Relaxed structures from a DFT study of atomic Rh adsorbed on Rh(111) precovered with 4.0 I per nm²

They can include metastable forms and reference structures, such as a clean host or a free molecule. Learned potentials proposed many of the starting structures, and made any amorphous part.

A slab (I4Rh65), relaxed in rev-vdW-DF2 with the first 32 atoms held:
69
Lattice="10.7803 0 0 -5.3901 9.336 0 0 0 22.5" pbc="T T F"
Rh 0 1.556 6
Rh 2.695 1.556 6
Rh 5.39 1.556 6
Rh 8.085 1.556 6
Rh -1.347 3.89 6
Rh 1.347 3.89 6
Rh 4.043 3.89 6
Rh 6.738 3.89 6
Rh -2.695 6.224 6
Rh 0 6.224 6
Rh 2.695 6.224 6
Rh 5.39 6.224 6
Rh -4.043 8.558 6
Rh -1.348 8.558 6
Rh 1.348 8.558 6
Rh 4.043 8.558 6
Rh 1.347 0.778 8.2
Rh 4.043 0.778 8.2
Rh 6.738 0.778 8.2
Rh 9.433 0.778 8.2
Rh 0 3.112 8.2
Rh 2.695 3.112 8.2
Rh 5.39 3.112 8.2
Rh 8.085 3.112 8.2
Rh -1.347 5.446 8.2
Rh 1.347 5.446 8.2
Rh 4.043 5.446 8.2
Rh 6.738 5.446 8.2
Rh -2.695 7.78 8.2
Rh 0 7.78 8.2
Rh 2.695 7.78 8.2
Rh 5.39 7.78 8.2
Rh 2.689 0.004 10.366
Rh 5.388 0.002 10.37
Rh 8.085 0.004 10.35
Rh -1.346 2.332 10.405
Rh 1.348 2.332 10.367
Rh 4.054 2.336 10.422
Rh 6.736 2.337 10.372
Rh -0.008 4.666 10.364
Rh 2.694 4.667 10.371
Rh 5.385 4.669 10.367
Rh 8.08 4.667 10.367
Rh -1.357 7 10.367
Rh 1.336 6.996 10.378
Rh 4.041 7.008 10.359
Rh 6.734 7.003 10.408
Rh 5.38 9.334 10.382
Rh 1.351 3.89 12.523
Rh 6.717 3.887 12.524
Rh 2.644 6.237 12.529
Rh 1.325 8.522 12.5
Rh -1.35 8.562 12.519
Rh 5.383 1.545 12.594
Rh -0.031 1.57 12.558
Rh 2.728 1.573 12.57
Rh 8.095 1.581 12.552
Rh -1.348 3.859 12.557
Rh 4.029 3.885 12.575
Rh -2.732 6.24 12.562
Rh 0.008 6.231 12.566
Rh 5.412 6.224 12.558
Rh -4.047 8.532 12.559
Rh 4.031 8.562 12.574
Rh 2.64 7.894 14.648
I 1.343 0.79 14.723
I -1.374 5.445 14.726
I 4.096 5.713 14.834
I 6.932 0.934 14.868

A slab (I4Rh65), relaxed in rev-vdW-DF2 with the first 32 atoms held:
69
Lattice="10.7803 0 0 -5.3901 9.336 0 0 0 22.5" pbc="T T F"
Rh 0 1.556 6
Rh 2.695 1.556 6
Rh 5.39 1.556 6
Rh 8.085 1.556 6
Rh -1.347 3.89 6
Rh 1.347 3.89 6
Rh 4.043 3.89 6
Rh 6.738 3.89 6
Rh -2.695 6.224 6
Rh 0 6.224 6
Rh 2.695 6.224 6
Rh 5.39 6.224 6
Rh -4.043 8.558 6
Rh -1.348 8.558 6
Rh 1.348 8.558 6
Rh 4.043 8.558 6
Rh 1.347 0.778 8.2
Rh 4.043 0.778 8.2
Rh 6.738 0.778 8.2
Rh 9.433 0.778 8.2
Rh 0 3.112 8.2
Rh 2.695 3.112 8.2
Rh 5.39 3.112 8.2
Rh 8.085 3.112 8.2
Rh -1.347 5.446 8.2
Rh 1.347 5.446 8.2
Rh 4.043 5.446 8.2
Rh 6.738 5.446 8.2
Rh -2.695 7.78 8.2
Rh 0 7.78 8.2
Rh 2.695 7.78 8.2
Rh 5.39 7.78 8.2
Rh 5.388 0.002 10.371
Rh 8.078 0.008 10.42
Rh 10.777 0 10.368
Rh 1.35 2.331 10.367
Rh 4.041 2.336 10.365
Rh 6.735 2.336 10.372
Rh 9.428 2.337 10.367
Rh 0.01 4.664 10.376
Rh 2.698 4.671 10.367
Rh 5.389 4.67 10.405
Rh 8.079 4.675 10.354
Rh -4.04 7.001 10.378
Rh -1.356 7.001 10.361
Rh 1.343 7.007 10.368
Rh 4.042 7.008 10.37
Rh -2.694 9.334 10.407
Rh 5.401 1.548 12.529
Rh -0.006 1.56 12.52
Rh -1.304 3.894 12.502
Rh 0.011 6.181 12.534
Rh 2.69 6.233 12.522
Rh 2.698 1.526 12.558
Rh 8.096 1.569 12.594
Rh 1.331 3.901 12.566
Rh 4.067 3.906 12.556
Rh 6.704 3.898 12.55
Rh -2.697 6.219 12.57
Rh 5.387 6.201 12.559
Rh -4.021 8.574 12.56
Rh -1.367 8.582 12.557
Rh 1.353 8.557 12.571
Rh 4 8.587 12.574
Rh -1.446 5.353 14.649
I 2.699 3.108 14.727
I 5.37 7.792 14.722
I -0.272 7.697 14.836
I 7.836 3.215 14.874

A slab (I4Rh65), relaxed in rev-vdW-DF2 with the first 32 atoms held:
69
Lattice="10.7803 0 0 -5.3901 9.336 0 0 0 22.5" pbc="T T F"
Rh 0 1.556 6
Rh 2.695 1.556 6
Rh 5.39 1.556 6
Rh 8.085 1.556 6
Rh -1.347 3.89 6
Rh 1.347 3.89 6
Rh 4.043 3.89 6
Rh 6.738 3.89 6
Rh -2.695 6.224 6
Rh 0 6.224 6
Rh 2.695 6.224 6
Rh 5.39 6.224 6
Rh -4.043 8.558 6
Rh -1.348 8.558 6
Rh 1.348 8.558 6
Rh 4.043 8.558 6
Rh 1.347 0.778 8.2
Rh 4.043 0.778 8.2
Rh 6.738 0.778 8.2
Rh 9.433 0.778 8.2
Rh 0 3.112 8.2
Rh 2.695 3.112 8.2
Rh 5.39 3.112 8.2
Rh 8.085 3.112 8.2
Rh -1.347 5.446 8.2
Rh 1.347 5.446 8.2
Rh 4.043 5.446 8.2
Rh 6.738 5.446 8.2
Rh -2.695 7.78 8.2
Rh 0 7.78 8.2
Rh 2.695 7.78 8.2
Rh 5.39 7.78 8.2
Rh 2.687 0.007 10.364
Rh 5.39 0.007 10.368
Rh 8.084 0.003 10.359
Rh 10.769 0.001 10.381
Rh 1.347 2.339 10.379
Rh 4.048 2.34 10.422
Rh 6.734 2.333 10.369
Rh 9.433 2.329 10.404
Rh -0.008 4.668 10.364
Rh 2.689 4.666 10.383
Rh 5.382 4.668 10.369
Rh 8.083 4.659 10.365
Rh -1.348 7.004 10.364
Rh 1.337 7.003 10.371
Rh 4.038 7.006 10.355
Rh 6.733 7.003 10.384
Rh -0.033 1.552 12.55
Rh 6.734 3.896 12.523
Rh -2.712 6.23 12.512
Rh 2.655 6.246 12.501
Rh -1.353 8.547 12.518
Rh 1.325 8.521 12.526
Rh 2.729 1.569 12.573
Rh 5.373 1.556 12.581
Rh 8.087 1.583 12.557
Rh -1.386 3.89 12.572
Rh 1.345 3.891 12.569
Rh 4.035 3.893 12.586
Rh -0.04 6.248 12.573
Rh 5.429 6.223 12.551
Rh -4.037 8.517 12.551
Rh 4.036 8.555 12.571
I 1.355 0.719 14.717
I -0.044 4.704 14.749
Rh 2.725 7.741 14.65
I 6.958 0.763 14.834
I 4.255 5.624 14.855

A slab (I4Rh65), relaxed in rev-vdW-DF2 with the first 32 atoms held:
69
Lattice="10.7803 0 0 -5.3901 9.336 0 0 0 22.5" pbc="T T F"
Rh 0 1.556 6
Rh 2.695 1.556 6
Rh 5.39 1.556 6
Rh 8.085 1.556 6
Rh -1.347 3.89 6
Rh 1.347 3.89 6
Rh 4.043 3.89 6
Rh 6.738 3.89 6
Rh -2.695 6.224 6
Rh 0 6.224 6
Rh 2.695 6.224 6
Rh 5.39 6.224 6
Rh -4.043 8.558 6
Rh -1.348 8.558 6
Rh 1.348 8.558 6
Rh 4.043 8.558 6
Rh 1.347 0.778 8.2
Rh 4.043 0.778 8.2
Rh 6.738 0.778 8.2
Rh 9.433 0.778 8.2
Rh 0 3.112 8.2
Rh 2.695 3.112 8.2
Rh 5.39 3.112 8.2
Rh 8.085 3.112 8.2
Rh -1.347 5.446 8.2
Rh 1.347 5.446 8.2
Rh 4.043 5.446 8.2
Rh 6.738 5.446 8.2
Rh -2.695 7.78 8.2
Rh 0 7.78 8.2
Rh 2.695 7.78 8.2
Rh 5.39 7.78 8.2
Rh 10.776 0.004 10.349
Rh 2.692 0.001 10.35
Rh 5.381 0.007 10.39
Rh 8.076 0.008 10.368
Rh 1.343 2.34 10.391
Rh 4.031 2.332 10.382
Rh 6.739 2.332 10.384
Rh 9.424 2.341 10.367
Rh -2.703 4.681 10.405
Rh -0.002 4.673 10.37
Rh 2.698 4.666 10.38
Rh 5.385 4.663 10.365
Rh -4.042 6.999 10.363
Rh -1.345 7.002 10.385
Rh 1.343 7.005 10.367
Rh 4.034 7.008 10.39
Rh -1.365 3.9 12.53
Rh 5.381 6.236 12.519
Rh -4.094 8.543 12.478
Rh 1.335 8.575 12.523
Rh 5.383 1.522 12.564
Rh 0.03 1.584 12.561
Rh 2.67 1.551 12.579
Rh 8.082 1.571 12.574
Rh 1.335 3.865 12.566
Rh 4.016 3.897 12.555
Rh 6.771 3.921 12.569
Rh -2.72 6.233 12.599
Rh -0.03 6.237 12.556
Rh 2.724 6.244 12.558
Rh 4.009 8.524 12.552
Rh -1.326 8.572 12.558
Rh 1.437 0.485 14.628
I 5.389 3.124 14.717
I 1.337 5.462 14.722
I 9.56 0.68 14.786
I -2.28 7.843 14.927
